Relaxed structures from a DFT study of SiH3(NiPr2) adsorbed on bare cubic TaN(100), distorted

They can include metastable forms and reference structures, such as a clean host or a free molecule. Learned potentials proposed many of the starting structures, and made any amorphous part.

A slab (C6H17N49SiTa48), relaxed in rev-vdW-DF2 with the first 32 atoms held:
121
Lattice="12.4534 0 0 0 12.4534 0 0 0 26.0936" pbc="T T F"
N 0 0 5.018
N 3.113 0 5.018
N 6.226 0 5.018
N 9.339 0 5.018
Ta 1.557 1.557 5.018
Ta 4.67 1.557 5.018
Ta 7.783 1.557 5.018
Ta 10.897 1.557 5.018
N 0 3.113 5.018
N 3.113 3.113 5.018
N 6.226 3.113 5.018
N 9.339 3.113 5.018
Ta 1.557 4.67 5.018
Ta 4.67 4.67 5.018
Ta 7.783 4.67 5.018
Ta 10.897 4.67 5.018
N 0 6.226 5.018
N 3.113 6.226 5.018
N 6.226 6.226 5.018
N 9.339 6.226 5.018
Ta 1.557 7.783 5.018
Ta 4.67 7.783 5.018
Ta 7.783 7.783 5.018
Ta 10.897 7.783 5.018
N 0 9.339 5.018
N 3.113 9.339 5.018
N 6.226 9.339 5.018
N 9.339 9.339 5.018
Ta 1.557 10.897 5.018
Ta 4.67 10.897 5.018
Ta 7.783 10.897 5.018
Ta 10.897 10.897 5.018
N 4.688 1.375 7.143
N 10.88 1.414 7.143
N 7.804 1.742 7.147
Ta 3.267 3.055 7.143
N 4.633 4.806 7.102
N 10.91 4.867 7.127
N 4.657 7.619 7.124
N 10.89 7.606 7.14
N 7.778 7.917 7.107
N 1.6 7.973 7.149
N 4.667 11.074 7.144
Ta 0.11 0.002 7.249
Ta 2.974 0.017 7.203
Ta 9.2 0.006 7.178
N 1.536 1.723 7.162
Ta 6.105 3.14 7.224
Ta 9.479 3.155 7.177
N 1.586 4.49 7.156
N 7.761 4.529 7.204
Ta 2.981 6.235 7.183
Ta 9.165 6.205 7.185
Ta 3.319 9.341 7.178
Ta 6.093 9.306 7.225
Ta 9.503 9.331 7.16
Ta 12.353 9.346 7.231
N 1.592 10.734 7.157
N 7.81 10.719 7.158
N 10.876 11.054 7.156
Ta 12.33 3.125 7.25
Ta 0.14 6.238 7.254
Ta 6.349 12.45 7.259
Ta 6.296 6.228 7.392
Ta 10.955 4.64 9.232
Ta 11.009 7.842 9.24
Ta 1.49 1.502 9.279
Ta 4.747 1.468 9.252
Ta 7.719 1.476 9.251
Ta 11.001 1.536 9.257
Ta 1.444 4.722 9.263
Ta 4.639 4.677 9.313
Ta 1.486 7.739 9.258
N 3.164 9.326 9.35
Ta 4.754 10.939 9.255
Ta 11.016 10.927 9.264
Ta 1.498 10.972 9.271
Ta 7.725 11.011 9.268
N 3.099 3.079 9.357
N 9.329 3.138 9.37
N 9.4 6.217 9.357
Ta 7.798 7.8 9.371
N 9.431 9.424 9.376
N 3.104 0 9.532
N 9.367 0.014 9.482
N 6.243 3.077 9.501
Ta 7.63 4.827 9.544
N 3.056 6.237 9.455
Ta 4.815 7.673 9.532
N 6.267 9.409 9.482
N 0.038 3.103 9.642
N 0.061 9.363 9.643
N 12.407 6.238 9.699
N 0 0.01 9.802
N 6.223 12.45 9.803
N 5.604 5.605 10.677
H 8.025 7.887 11.228
H 4.787 8.024 11.29
Si 6.77 6.62 11.447
H 10.41 4.053 11.487
H 9.589 6.473 11.55
H 7.068 2.375 11.735
N 7.962 5.217 11.892
H 8.822 2.613 12.025
C 9.307 5.756 12.331
C 10.412 4.704 12.387
C 7.821 2.721 12.463
H 5.354 3.973 12.535
H 11.394 5.193 12.472
H 6.364 7.195 12.76
C 7.507 4.159 12.895
H 10.306 4.01 13.236
H 7.753 2.051 13.335
C 6.046 4.235 13.345
C 9.262 6.547 13.645
H 8.522 7.357 13.604
H 5.774 5.23 13.72
H 8.108 4.351 13.798
H 10.25 7.002 13.815
H 5.908 3.516 14.168
H 9.038 5.92 14.521

A slab (C6H17N49SiTa48), relaxed in vdW-DF2 with the first 32 atoms held:
121
Lattice="12.7711 0 0 0 12.7711 0 0 0 26.7592" pbc="T T F"
N 0 0 5.146
N 3.193 0 5.146
N 6.385 0 5.146
N 9.578 0 5.146
Ta 1.596 1.596 5.146
Ta 4.789 1.596 5.146
Ta 7.981 1.596 5.146
Ta 11.175 1.596 5.146
N 0 3.193 5.146
N 3.193 3.193 5.146
N 6.385 3.193 5.146
N 9.578 3.193 5.146
Ta 1.596 4.789 5.146
Ta 4.789 4.789 5.146
Ta 7.981 4.789 5.146
Ta 11.175 4.789 5.146
N 0 6.385 5.146
N 3.193 6.385 5.146
N 6.385 6.385 5.146
N 9.578 6.385 5.146
Ta 1.596 7.981 5.146
Ta 4.789 7.981 5.146
Ta 7.981 7.981 5.146
Ta 11.175 7.981 5.146
N 0 9.578 5.146
N 3.193 9.578 5.146
N 6.385 9.578 5.146
N 9.578 9.578 5.146
Ta 1.596 11.175 5.146
Ta 4.789 11.175 5.146
Ta 7.981 11.175 5.146
Ta 11.175 11.175 5.146
N 4.736 1.389 7.33
N 11.139 1.543 7.349
N 8.042 1.715 7.343
N 1.648 1.799 7.321
Ta 3.426 3.165 7.346
N 1.645 4.642 7.336
N 7.82 4.724 7.332
N 4.768 4.952 7.306
N 4.791 7.758 7.255
N 11.135 7.899 7.336
N 8.005 8.011 7.279
N 1.689 8.199 7.322
Ta 9.663 9.72 7.318
N 1.677 11.014 7.328
N 4.763 11.339 7.345
Ta 9.535 12.666 7.33
Ta 0.196 0.035 7.408
Ta 2.964 0.024 7.38
Ta 6.192 3.184 7.378
Ta 9.601 3.403 7.354
N 11.32 4.938 7.351
Ta 9.515 6.215 7.386
Ta 0.208 6.442 7.39
Ta 3.003 6.404 7.356
Ta 3.481 9.547 7.382
Ta 6.218 9.507 7.429
N 7.912 11.032 7.374
N 11.271 11.337 7.416
Ta 12.744 3.208 7.519
Ta 12.752 9.599 7.498
Ta 6.445 12.768 7.505
Ta 6.417 6.387 7.735
Ta 4.95 1.444 9.537
Ta 7.85 1.496 9.501
Ta 1.453 1.728 9.547
Ta 11.312 1.747 9.527
Ta 11.307 4.675 9.525
Ta 1.47 8.11 9.536
Ta 11.357 8.141 9.518
Ta 1.501 11.082 9.538
Ta 4.974 11.303 9.55
N 3.188 0.002 9.606
N 9.596 0.058 9.601
N 3.182 3.191 9.568
N 9.586 3.221 9.611
Ta 1.439 4.698 9.551
Ta 4.816 4.856 9.649
N 3.159 6.406 9.591
N 9.67 6.386 9.57
N 3.227 9.585 9.578
N 9.692 9.651 9.579
Ta 11.377 11.047 9.584
Ta 7.879 11.398 9.573
N 6.413 3.166 9.71
Ta 7.934 7.989 9.679
N 6.466 9.697 9.735
N 12.754 0.029 9.795
N 12.768 6.403 9.781
Ta 4.894 7.914 9.822
Ta 7.88 5.012 9.867
N 6.401 0.022 10.307
N 0.026 3.2 10.266
N 0.055 9.592 10.287
N 5.745 5.723 11.072
H 8.219 8.158 11.508
H 4.79 8.26 11.575
Si 6.935 6.797 11.774
H 9.832 6.657 11.942
H 10.633 4.248 12.04
H 7 2.717 12.177
N 8.155 5.445 12.317
H 8.762 2.752 12.414
C 9.521 6.004 12.753
C 7.797 2.949 12.886
C 10.608 4.921 12.904
H 11.588 5.396 12.997
H 6.507 7.441 13.032
H 5.487 4.516 13.262
C 7.683 4.405 13.377
H 7.691 2.267 13.735
H 10.463 4.289 13.784
H 8.76 7.713 13.908
C 6.286 4.645 13.992
C 9.449 6.877 14.03
H 8.386 4.51 14.202
H 10.442 7.29 14.23
H 6.198 5.641 14.428
H 6.142 3.915 14.793
H 9.146 6.307 14.911
